Relaxed structures: P-4m2 AlInAs2(112) [zincblende (110)] on F-43m InSb(110)

2 cells of AlInAs2(112) on 3 of InSb(110), with [11-1] along [1-1-2]; the film is strained by −3.4% and −3.8% in the plane and +2.8% along its normal. The learned potential PET-MAD placed the film on the substrate, for up to three pairs of terminations. DFT then relaxed up to 6 Å on each side of the interface, with the rest of the substrate held and the rest of the film rigid, and the same atoms of each slab alone.

The strained slab of P-4m2 AlInAs2(112) [zincblende (110)] alone (22 Al, 44 As and 22 In atoms), relaxed in r2SCAN+rVV10:
88
Lattice="4.6157 6.5275 0 -9.2313 6.5275 0 0 0 35.84" pbc="T T F"
As -1.566 5.472 6.86
As -6.182 8.736 6.86
As 0.443 8.703 7.062
As -4.173 11.967 7.062
In -1.834 3.049 7.657
In -6.449 6.313 7.656
Al 0.458 6.404 7.727
Al -4.158 9.668 7.727
In -2.604 6.08 9.225
In -7.22 9.344 9.225
As 1.959 5.396 9.322
Al 4.277 6.107 9.302
As -2.656 8.66 9.322
Al -0.339 9.371 9.302
As -0.419 1.994 9.528
As -5.035 5.257 9.528
As 0.793 8.654 11.391
As -3.823 11.918 11.391
Al -1.521 2.868 11.542
Al -6.136 6.131 11.542
As -1.642 5.285 11.562
In 0.8 6.084 11.552
As -6.258 8.549 11.562
In -3.816 9.348 11.552
As -0.355 2.114 13.548
As -4.971 5.378 13.548
Al 1.946 2.837 13.646
Al -2.67 6.1 13.646
In 4.294 6.078 13.65
In -0.322 9.341 13.65
As 1.867 5.246 13.748
As -2.749 8.51 13.748
As -1.517 5.366 15.684
As -6.133 8.63 15.684
In -1.485 2.802 15.786
In -6.1 6.065 15.786
Al 0.783 6.088 15.783
Al -3.833 9.352 15.783
As 0.705 8.498 15.884
As -3.911 11.761 15.884
As 1.936 5.354 17.821
As -2.68 8.617 17.821
In 1.969 2.79 17.923
In -2.647 6.053 17.923
Al 4.236 6.076 17.919
Al -0.379 9.34 17.919
As -0.458 1.958 18.021
As -5.074 5.222 18.021
As 0.773 8.605 19.957
As -3.842 11.869 19.957
Al -1.542 2.8 20.056
In 0.806 6.041 20.059
Al -6.157 6.064 20.056
In -3.809 9.305 20.059
As -1.62 5.21 20.157
As -6.236 8.473 20.157
As -0.389 2.066 22.094
As -5.005 5.329 22.094
Al 1.911 2.788 22.192
In 4.259 6.029 22.195
Al -2.704 6.052 22.192
In -0.356 9.293 22.195
As 1.833 5.197 22.294
As -2.783 8.461 22.294
In -1.529 2.778 24.298
As -1.591 5.347 24.264
In -6.144 6.042 24.298
Al 0.723 6.051 24.293
As -6.207 8.611 24.264
Al -3.893 9.314 24.293
As 0.658 8.466 24.45
As -3.958 11.73 24.45
As 1.916 5.289 26.296
As -2.7 8.553 26.296
As -0.515 1.923 26.536
As -5.131 5.187 26.536
Al 4.209 6.037 26.532
Al -0.407 9.3 26.532
In -2.678 5.982 26.599
In -7.294 9.246 26.599
Al -1.969 3.008 28.131
Al -6.585 6.271 28.131
In 0.437 6.272 28.145
In -4.179 9.536 28.145
As 0.475 8.76 28.759
As -4.14 12.024 28.759
As -1.754 5.232 28.975
As -6.37 8.496 28.975
